Relaxed surfaces of Sr5Al5Ge (P-6m2)

Miller indices refer to the conventional cell with roughly a = 5.8 Å, c = 10.7 Å. A slab's termination, or an adsorbate's site, needn't be the most stable one. Unless it was free, the lattice is the bulk crystal's, which may come from another functional.

A (0001) slab with OH added as an adsorbate (5 Al, 1 Ge, 1 H, 1 O and 5 Sr atoms), relaxed in RPBE with the first 5 atoms held:
13
Lattice="5.8558 0 0 -2.9279 5.0713 0 0 0 24.163" pbc="T T F"
Sr 0 0 6.365
Ge 0 3.381 6.851
Sr 2.928 1.69 8.542
Al 0 0 9.785
Sr 0 3.381 9.951
Al 2.928 3.28 11.841
Al 1.493 0.845 11.96
Al 4.363 0.845 11.96
Sr 0 3.372 13.672
Al 2.928 5.053 14.163
Sr 2.928 1.741 15.055
O 0 1.611 15.465
H 0 1.292 16.384

A (0001) slab with OH added as an adsorbate (5 Al, 1 Ge, 1 H, 1 O and 5 Sr atoms), relaxed in RPBE with the first 5 atoms held:
13
Lattice="5.8558 0 0 -2.9279 5.0713 0 0 0 24.163" pbc="T T F"
Sr 0 0 6.365
Ge 0 3.381 6.851
Sr 2.928 1.69 8.542
Al 0 0 9.785
Sr 0 3.381 9.951
Al 2.928 3.277 11.845
Al 1.51 0.869 11.928
Al 4.346 0.869 11.928
Sr 0 3.37 13.732
Al 2.928 4.999 14.015
Sr 2.928 1.847 15.213
O 0 2.179 15.803
H 0 1.376 16.352

A (10-13) slab (20 Al, 4 Ge and 20 Sr atoms), relaxed in r2SCAN+rVV10 with the first 18 atoms held:
44
Lattice="5.7389 0 0 2.8695 18.3464 0 0 0 28.2969" pbc="T T F"
Sr 2.869 14.954 11.678
Ge 5.739 8.922 11.794
Al 4.256 18.117 11.777
Al 7.222 18.117 11.777
Sr 2.869 2.889 11.909
Al 5.739 16.03 13.274
Al 2.869 12.178 13.492
Sr 5.739 6.229 13.724
Al 2.869 0.28 13.957
Sr 5.739 2.345 13.994
Sr 2.869 8.766 14.42
Sr 5.739 10.915 14.574
Ge 2.869 4.882 14.69
Al 4.352 14.078 14.673
Al 7.126 14.078 14.673
Sr 2.869 17.196 14.805
Al 2.869 11.991 16.17
Al 5.739 8.139 16.388
Al 5.739 1.758 7.676
Sr 5.739 13.752 8.007
Sr 2.869 0.677 8.619
Sr 2.869 16.672 8.706
Al 1.419 3.601 8.92
Al 4.32 3.601 8.92
Ge 2.869 13.223 9.172
Al 5.739 1.713 10.414
Al 5.739 16.242 10.466
Sr 2.869 10.369 10.638
Sr 2.869 6.434 10.876
Al 5.739 4.392 10.998
Sr 5.739 12.733 11.526
Sr 2.869 2.274 16.518
Ge 5.739 1.133 17.01
Al 2.869 14.612 16.982
Sr 5.739 17.035 17.184
Sr 5.739 4.495 17.349
Sr 2.869 6.842 17.382
Sr 5.739 13.07 17.534
Al 4.255 9.948 17.668
Al 7.222 9.948 17.668
Al 5.739 7.875 19.045
Sr 2.869 12.409 19.626
Al 5.739 10.55 19.891
Sr 2.869 8.745 20.587

A (10-13) slab (30 Al, 6 Ge and 30 Sr atoms), relaxed in r2SCAN+rVV10 with the first 19 atoms held:
66
Lattice="5.7389 0 0 2.8695 18.3464 0 0 0 34.0888" pbc="T T F"
Sr 5.739 10.915 14.574
Ge 2.869 4.882 14.69
Al 4.352 14.078 14.673
Al 7.126 14.078 14.673
Sr 2.869 17.196 14.805
Al 2.869 11.991 16.17
Al 5.739 8.139 16.388
Sr 2.869 2.19 16.62
Al 2.869 14.587 16.853
Sr 5.739 16.652 16.89
Sr 5.739 4.727 17.316
Sr 2.869 6.876 17.47
Ge 5.739 0.843 17.586
Al 4.256 10.039 17.569
Al 7.222 10.039 17.569
Sr 5.739 13.157 17.701
Al 5.739 7.952 19.066
Al 2.869 4.099 19.284
Sr 2.869 16.497 19.516
Al 5.739 1.768 7.668
Sr 5.739 13.767 8.051
Sr 2.869 0.69 8.611
Sr 2.869 16.662 8.746
Al 1.417 3.628 8.885
Al 4.322 3.628 8.885
Ge 2.869 13.298 9.275
Al 5.739 1.762 10.409
Al 5.739 16.249 10.47
Sr 2.869 10.411 10.631
Sr 2.869 6.429 10.83
Al 5.739 4.426 10.962
Sr 5.739 12.801 11.578
Al 4.263 18.153 11.723
Al 7.215 18.153 11.723
Sr 2.869 15.048 11.838
Sr 2.869 2.967 11.913
Ge 5.739 8.976 11.919
Al 5.739 16.02 13.25
Al 2.869 12.157 13.484
Sr 5.739 6.222 13.696
Al 2.869 0.271 13.918
Sr 5.739 2.365 13.973
Sr 2.869 8.737 14.237
Sr 2.869 12.588 19.739
Al 5.739 10.539 19.758
Sr 2.869 0.72 20.13
Sr 5.739 2.831 20.352
Al 1.397 6.007 20.523
Al 4.342 6.007 20.523
Ge 5.739 15.171 20.536
Sr 2.869 9.067 20.574
Al 2.869 3.918 21.97
Al 5.739 0.07 22.094
Sr 5.739 12.541 22.315
Al 2.869 6.53 22.825
Ge 2.869 11.367 22.752
Sr 5.739 8.899 22.912
Sr 2.869 14.773 23.131
Sr 5.739 17.12 23.115
Al 1.479 1.857 23.427
Al 4.26 1.857 23.427
Sr 5.739 4.974 23.365
Al 2.869 18.104 24.757
Sr 2.869 4.27 25.442
Al 5.739 2.418 25.666
Sr 2.869 0.598 26.321

A (20-21) slab (25 Al, 5 Ge and 25 Sr atoms), relaxed in r2SCAN+rVV10 with the first 25 atoms held:
55
Lattice="5.7389 0 0 2.8695 21.9502 0 0 0 29.4922" pbc="T T F"
Al 2.869 12.479 12.013
Sr 5.739 5.579 12.11
Sr 2.869 0.116 12.541
Ge 5.739 8.912 12.885
Al 2.869 16.507 12.95
Sr 5.739 12.245 13.66
Sr 2.869 19.7 13.692
Sr 2.869 6.546 14.036
Al 1.483 3.149 14.068
Al 4.256 3.149 14.068
Al 2.869 14.106 14.149
Al 5.739 0.942 14.434
Sr 5.739 15.992 14.531
Sr 2.869 10.528 14.961
Ge 5.739 19.324 15.305
Al 5.739 4.969 15.37
Sr 2.869 0.707 16.08
Sr 5.739 8.162 16.112
Al 4.256 13.562 16.489
Al 7.222 13.562 16.489
Sr 2.869 16.958 16.456
Al 5.739 2.568 16.57
Al 5.739 11.354 16.854
Sr 2.869 4.454 16.951
Sr 2.869 20.941 17.382
Sr 5.739 1.479 7.79
Sr 5.739 7.444 9.004
Sr 5.739 20.766 8.979
Al 1.359 4.244 9.285
Al 4.38 4.244 9.285
Al 2.869 2.06 9.398
Sr 5.739 11.942 10.1
Al 2.869 6.14 10.346
Ge 2.869 20.619 10.515
Sr 5.739 1.84 11.262
Sr 2.869 9.249 11.394
Sr 5.739 17.939 11.554
Al 2.869 3.707 11.677
Al 4.375 14.672 11.76
Al 7.103 14.672 11.76
Ge 2.869 7.671 17.338
Al 5.739 15.385 17.769
Sr 5.739 18.574 18.509
Sr 2.869 10.732 18.64
Sr 5.739 5.764 18.931
Al 5.739 13.007 18.902
Al 1.398 2.065 19.003
Al 4.341 2.065 19.003
Al 5.739 21.761 19.227
Ge 2.869 18.312 19.425
Sr 2.869 15.112 19.624
Al 2.869 3.945 20.355
Sr 2.869 21.04 21.033
Al 2.869 1.387 21.318
Sr 5.739 3.068 21.903

A (30-31) slab (35 Al, 7 Ge and 35 Sr atoms), relaxed in r2SCAN+rVV10 with the first 38 atoms held:
77
Lattice="5.7389 0 0 2.8695 32.4531 0 0 0 29.2973" pbc="T T F"
Sr 5.739 29.164 11.985
Ge 5.739 9.549 12.298
Sr 2.869 20.367 12.298
Al 4.352 25.78 12.271
Al 7.126 25.78 12.271
Sr 2.869 0.752 12.611
Sr 5.739 12.93 12.822
Al 2.869 23.606 12.8
Al 2.869 14.823 13.172
Sr 5.739 16.732 13.412
Al 2.869 27.692 13.434
Sr 2.869 7.275 13.622
Al 1.483 3.891 13.908
Al 4.256 3.891 13.908
Ge 5.739 20.113 13.936
Sr 2.869 30.931 13.936
Sr 2.869 11.316 14.249
Al 5.739 1.716 14.437
Sr 5.739 23.494 14.459
Al 2.869 25.387 14.809
Sr 5.739 27.296 15.049
Al 5.739 5.803 15.071
Sr 2.869 17.839 15.26
Al 1.483 14.455 15.545
Al 4.256 14.455 15.545
Sr 5.739 9.042 15.573
Ge 5.739 30.677 15.573
Sr 2.869 21.88 15.886
Sr 2.869 1.605 16.097
Al 5.739 12.28 16.075
Al 5.739 3.497 16.446
Sr 2.869 5.407 16.686
Al 5.739 16.367 16.708
Sr 2.869 28.403 16.897
Ge 2.869 8.788 17.21
Sr 5.739 19.606 17.21
Al 4.256 25.019 17.182
Al 7.222 25.019 17.182
Sr 5.739 1.804 7.757
Sr 5.739 7.788 8.474
Al 1.357 4.647 9.064
Al 4.382 4.647 9.064
Sr 5.739 31.671 9.137
Al 2.869 2.478 9.338
Sr 5.739 12.352 9.258
Al 2.869 6.618 9.971
Sr 5.739 18.322 10.149
Al 1.348 15.19 10.706
Al 4.391 15.19 10.706
Ge 2.869 31.614 10.716
Sr 2.869 9.779 10.783
Sr 5.739 22.94 10.908
Al 2.869 13.043 11.033
Sr 5.739 2.397 11.21
Al 2.869 4.297 11.486
Al 2.869 17.154 11.622
Sr 5.739 6.258 11.759
Sr 2.869 32.32 17.455
Al 5.739 22.852 17.697
Sr 2.869 11.897 17.967
Al 5.739 14.084 18.004
Ge 2.869 19.486 18.143
Al 5.739 26.916 18.329
Sr 5.739 7.03 18.629
Sr 2.869 16.274 18.567
Sr 5.739 30.145 18.848
Al 1.402 3.162 18.894
Al 4.337 3.162 18.894
Al 2.869 0.926 19.28
Sr 2.869 22.392 19.514
Al 5.739 24.631 19.637
Ge 2.869 29.93 19.747
Al 2.869 5.146 20.11
Sr 2.869 26.764 20.184
Sr 5.739 0.362 21.1
Al 2.869 2.657 21.244
Sr 5.739 4.39 21.703

A (11-22) slab (25 Al, 5 Ge and 25 Sr atoms), relaxed in r2SCAN+rVV10:
55
Lattice="9.9401 0 0 0 12.1331 0 0 0 28.6353" pbc="T T F"
Sr 2.283 11.858 7.84
Al 5.726 3.924 8.107
Al 5.041 1.418 8.24
Sr 8.31 1.857 8.191
Al 3.384 3.193 9.323
Sr 9.713 9.293 9.376
Ge 2.827 9.528 9.864
Sr 8.159 5.266 10.1
Al 4.92 5.122 10.248
Al 0.846 2.777 10.318
Sr 6.449 11.291 10.254
Al 9.856 0.224 10.577
Al 5.812 2.614 10.575
Sr 1.902 6.334 10.672
Sr 3.247 0.36 11.059
Al 8.206 2.036 11.718
Sr 5.041 8.061 11.755
Ge 8.355 8.043 11.912
Al 0.006 3.853 12.643
Sr 3.299 3.701 12.75
Sr 1.641 9.791 12.772
Al 0.81 1.301 13.022
Al 5.884 1.342 12.986
Sr 6.632 4.911 13.383
Al 5.005 10.954 13.374
Sr 8.307 11.088 13.41
Al 3.22 0.638 14.318
Sr 0.121 6.704 14.318
Ge 3.405 6.704 14.318
Sr 8.307 2.32 15.225
Al 5.005 2.454 15.261
Sr 6.632 8.497 15.252
Al 0.81 12.107 15.613
Al 5.884 12.066 15.65
Sr 1.641 3.617 15.863
Sr 3.299 9.707 15.885
Al 0.006 9.556 15.992
Ge 8.355 5.366 16.723
Sr 5.041 5.347 16.881
Al 8.206 11.373 16.917
Sr 3.247 0.915 17.576
Sr 1.902 7.075 17.964
Al 9.856 1.051 18.059
Al 5.812 10.795 18.06
Al 0.846 10.631 18.317
Sr 6.449 2.118 18.381
Al 4.92 8.286 18.387
Sr 8.159 8.142 18.535
Ge 2.827 3.88 18.771
Sr 9.713 4.116 19.259
Al 3.384 10.215 19.312
Sr 8.31 11.551 20.444
Al 5.041 11.99 20.395
Al 5.726 9.484 20.529
Sr 2.283 1.55 20.796

A (20-23) slab (30 Al, 6 Ge and 30 Sr atoms), relaxed in r2SCAN+rVV10 with the first 26 atoms held:
66
Lattice="5.7389 0 0 2.8695 26.0658 0 0 0 29.2595" pbc="T T F"
Al 2.869 17.692 12.13
Al 1.387 2.031 12.283
Al 4.352 2.031 12.283
Al 2.869 15.016 12.351
Sr 2.869 25.081 13.244
Ge 2.869 7.821 13.325
Sr 5.739 16.626 13.406
Sr 5.739 5.196 13.515
Al 5.739 11.457 13.841
Sr 5.739 23.004 13.815
Sr 2.869 20.38 14.004
Al 2.869 3.237 14.168
Al 4.256 13.642 14.321
Al 7.222 13.642 14.321
Al 2.869 0.562 14.39
Sr 2.869 10.627 15.282
Sr 5.739 2.171 15.445
Ge 5.739 19.432 15.363
Sr 2.869 16.808 15.553
Sr 5.739 8.55 15.853
Al 2.869 23.068 15.879
Sr 2.869 5.925 16.043
Al 5.739 14.849 16.206
Al 5.739 12.173 16.428
Al 4.352 25.254 16.36
Al 7.126 25.254 16.36
Al 5.739 2.581 7.748
Sr 5.739 14.581 7.87
Sr 2.869 11.55 8.002
Al 1.431 4.713 8.315
Al 4.308 4.713 8.315
Sr 2.869 1.855 8.98
Sr 2.869 7.906 9.275
Ge 5.739 10.777 9.364
Al 2.869 14.401 9.578
Sr 2.869 25.873 9.897
Al 5.739 6.119 10.019
Sr 5.739 23.114 10.005
Al 4.371 16.448 10.347
Al 7.106 16.448 10.347
Al 5.739 3.421 10.359
Sr 5.739 13.449 11.217
Sr 5.739 19.541 11.261
Sr 2.869 5.054 11.402
Ge 2.869 22.38 11.362
Al 5.739 25.914 11.689
Sr 2.869 11.288 11.784
Sr 5.739 8.751 11.959
Ge 5.739 5.002 16.994
Sr 5.739 22.233 17.253
Sr 2.869 13.721 17.445
Sr 2.869 2.774 17.773
Al 2.869 8.614 17.859
Sr 2.869 19.981 17.927
Sr 5.739 17.574 17.997
Al 5.739 0.453 18.339
Al 2.869 23.793 18.407
Al 1.391 10.764 18.494
Al 4.348 10.764 18.494
Ge 2.869 16.594 18.748
Sr 5.739 7.263 19.285
Sr 5.739 25.232 19.505
Sr 5.739 14.204 19.703
Al 2.869 9.304 20.401
Al 2.869 12.039 20.431
Sr 5.739 10.658 21.566

A (20-23) slab (45 Al, 9 Ge and 45 Sr atoms), relaxed in r2SCAN+rVV10 with the first 29 atoms held:
99
Lattice="5.7389 0 0 2.8695 26.0658 0 0 0 35.3745" pbc="T T F"
Sr 2.869 10.627 15.282
Sr 5.739 2.171 15.445
Ge 5.739 19.432 15.363
Sr 2.869 16.808 15.553
Sr 5.739 8.55 15.853
Al 2.869 23.068 15.879
Sr 2.869 5.925 16.043
Al 5.739 14.849 16.206
Al 5.739 12.173 16.428
Al 4.352 25.254 16.36
Al 7.126 25.254 16.36
Sr 5.739 22.239 17.32
Ge 5.739 4.978 17.402
Sr 2.869 13.783 17.483
Sr 2.869 2.353 17.591
Al 2.869 8.614 17.918
Sr 2.869 20.161 17.892
Sr 5.739 17.537 18.081
Al 5.739 0.394 18.245
Al 1.387 10.799 18.398
Al 4.352 10.799 18.398
Al 2.869 23.785 18.466
Sr 5.739 7.784 19.359
Ge 2.869 16.589 19.44
Sr 5.739 25.394 19.521
Sr 5.739 13.965 19.63
Sr 2.869 5.707 19.93
Al 5.739 20.225 19.956
Sr 5.739 3.082 20.119
Al 5.739 2.575 7.748
Sr 5.739 14.447 7.879
Sr 2.869 11.517 7.979
Al 1.425 4.716 8.3
Al 4.314 4.716 8.3
Sr 2.869 1.857 8.981
Sr 2.869 7.897 9.229
Ge 5.739 10.794 9.325
Al 2.869 14.375 9.556
Sr 2.869 25.874 9.94
Al 5.739 6.127 10.008
Sr 5.739 23.129 10.003
Al 5.739 3.438 10.351
Al 4.369 16.406 10.351
Al 7.108 16.406 10.351
Sr 5.739 13.439 11.233
Sr 5.739 19.539 11.267
Sr 2.869 5.061 11.389
Ge 2.869 22.431 11.378
Al 5.739 25.925 11.706
Sr 2.869 11.307 11.784
Sr 5.739 8.765 11.934
Al 2.869 17.727 12.056
Al 1.381 2.039 12.266
Al 4.358 2.039 12.266
Al 2.869 15.006 12.306
Ge 2.869 7.823 13.329
Sr 2.869 25.133 13.312
Sr 5.739 16.687 13.443
Sr 5.739 5.204 13.514
Al 5.739 11.439 13.846
Sr 5.739 22.972 13.804
Sr 2.869 20.381 13.981
Al 2.869 3.223 14.159
Al 4.242 13.629 14.323
Al 7.236 13.629 14.323
Al 2.869 0.547 14.393
Al 2.869 11.99 20.305
Al 4.259 22.397 20.409
Al 7.219 22.397 20.409
Al 2.869 9.326 20.539
Sr 2.869 19.378 21.407
Sr 5.739 10.918 21.583
Sr 2.869 25.459 21.636
Ge 2.869 2.228 21.653
Sr 5.739 17.273 21.932
Al 5.739 5.781 21.969
Sr 2.869 14.772 22.034
Al 5.739 23.557 22.341
Al 1.472 7.966 22.605
Al 4.267 7.966 22.605
Al 5.739 20.888 22.586
Ge 5.739 13.817 23.042
Sr 2.869 4.987 23.442
Sr 2.869 22.429 23.589
Sr 5.739 2.621 23.893
Sr 2.869 11.615 23.869
Al 2.869 17.34 23.977
Sr 2.869 0.214 24.152
Al 5.739 6.514 24.538
Al 5.739 9.275 24.539
Al 4.345 19.48 24.632
Al 7.133 19.48 24.632
Ge 2.869 25.305 24.859
Sr 5.739 16.024 25.383
Sr 2.869 8.003 25.697
Sr 5.739 22.924 25.845
Al 2.869 18.02 26.521
Al 2.869 20.755 26.571
Sr 5.739 19.376 27.699

A (21-30) slab (30 Al, 6 Ge and 30 Sr atoms), relaxed in r2SCAN+rVV10 with the first 25 atoms held:
66
Lattice="10.6901 0 0 0 15.1838 0 0 0 27.7049" pbc="T T F"
Sr 2.044 0 12.125
Sr 8.646 0 12.125
Al 5.345 13.612 12.428
Al 5.345 5.947 12.491
Sr 0 11.93 12.751
Al 3.277 11.93 12.751
Al 7.413 11.93 12.751
Al 5.345 1.048 13.336
Ge 0 8.676 13.378
Sr 3.421 8.676 13.378
Sr 7.269 8.676 13.378
Sr 2.044 5.423 14.004
Sr 8.646 5.423 14.004
Al 5.345 3.851 14.306
Al 5.345 11.37 14.369
Sr 0 2.169 14.63
Al 3.277 2.169 14.63
Al 7.413 2.169 14.63
Al 5.345 6.471 15.214
Ge 0 14.099 15.256
Sr 3.421 14.099 15.256
Sr 7.269 14.099 15.256
Sr 2.044 10.846 15.882
Sr 8.646 10.846 15.882
Al 5.345 9.273 16.185
Al 5.345 0.246 7.834
Sr 2.349 4.522 8.26
Sr 8.341 4.522 8.26
Al 5.345 2.855 8.839
Al 3.247 1.303 8.931
Al 7.443 1.303 8.931
Sr 0 0.979 9.014
Sr 3.304 13.213 9.34
Sr 7.386 13.213 9.34
Al 5.345 5.433 9.633
Ge 0 13.012 9.883
Sr 2.075 9.772 10.307
Sr 8.615 9.772 10.307
Al 5.345 0.622 10.612
Al 5.345 8.191 10.672
Al 3.254 6.565 10.772
Al 7.436 6.565 10.772
Sr 0 6.331 11.043
Al 5.345 10.859 11.226
Sr 3.346 3.295 11.547
Sr 7.344 3.295 11.547
Ge 0 3.17 11.591
Al 5.345 1.731 16.442
Al 3.265 7.628 16.453
Al 7.425 7.628 16.453
Sr 0 7.242 16.874
Al 5.345 11.926 17.063
Ge 0 3.909 17.187
Sr 3.323 4.526 17.34
Sr 7.367 4.526 17.34
Sr 2.062 1.085 17.629
Sr 8.629 1.085 17.629
Al 5.345 14.606 17.982
Al 5.345 7.27 18.072
Ge 0 9.955 18.279
Sr 0 12.934 18.376
Al 3.26 13.087 18.432
Al 7.43 13.087 18.432
Sr 3.097 9.717 19.209
Sr 7.593 9.717 19.209
Al 5.345 12.385 19.791

A (30-32) slab (35 Al, 7 Ge and 35 Sr atoms), relaxed in r2SCAN+rVV10 with the first 41 atoms held:
77
Lattice="5.7389 0 0 0 33.5754 0 0 0 29.6061" pbc="T T F"
Sr 0 4.981 12.412
Sr 2.869 33.076 12.447
Al 0 27.502 12.454
Al 1.387 14.098 12.607
Al 4.352 14.098 12.607
Al 2.869 11.87 12.812
Sr 0 17.488 12.819
Sr 2.869 23.199 12.855
Ge 0 8.249 13.424
Sr 0 30.633 13.424
Al 0 25.02 13.478
Al 2.869 15.82 14.037
Sr 0 21.393 14.03
Sr 2.869 26.874 13.994
Al 1.483 2.416 14.189
Al 4.256 2.416 14.189
Al 0 0.188 14.395
Sr 2.869 5.806 14.402
Sr 0 11.517 14.437
Sr 2.869 18.95 15.007
Ge 2.869 30.142 15.007
Al 2.869 13.338 15.06
Al 0 4.138 15.619
Sr 2.869 9.711 15.612
Sr 0 15.192 15.576
Al 1.387 24.309 15.772
Al 4.352 24.309 15.772
Al 2.869 22.081 15.977
Sr 0 27.699 15.984
Sr 2.869 33.41 16.02
Al 0 1.656 16.642
Sr 0 7.268 16.589
Ge 0 18.46 16.589
Sr 2.869 3.51 17.159
Al 2.869 26.031 17.201
Sr 0 31.604 17.195
Al 1.483 12.627 17.354
Al 4.256 12.627 17.354
Al 0 10.399 17.56
Sr 2.869 16.017 17.567
Sr 0 21.728 17.602
Sr 0 1.218 7.797
Sr 2.869 32.047 8.794
Sr 2.869 23.211 9.349
Sr 0 7.063 9.447
Al 2.869 1.669 9.451
Al 1.358 3.855 9.494
Al 4.381 3.855 9.494
Sr 0 20.39 10.349
Ge 0 31.768 10.325
Al 2.869 5.665 10.697
Sr 0 11.448 10.86
Al 0 23.605 11.031
Al 1.516 25.788 11.118
Al 4.223 25.788 11.118
Sr 2.869 29.05 11.155
Sr 0 1.31 11.292
Al 2.869 3.143 11.844
Ge 2.869 20.086 11.872
Sr 2.869 8.685 11.968
Ge 2.869 6.658 17.763
Al 2.869 23.611 18.14
Sr 2.869 29.173 18.141
Al 0 14.368 18.879
Al 1.398 0.984 19.036
Al 4.341 0.984 19.036
Sr 0 25.684 19.034
Ge 0 28.854 19.041
Al 2.869 32.297 19.094
Sr 0 4.651 19.217
Sr 2.869 9.493 19.29
Al 0 11.803 19.735
Sr 2.869 13.374 20.391
Al 2.869 2.759 20.52
Sr 0 31.451 20.848
Al 2.869 0.139 21.298
Sr 0 1.774 22.004
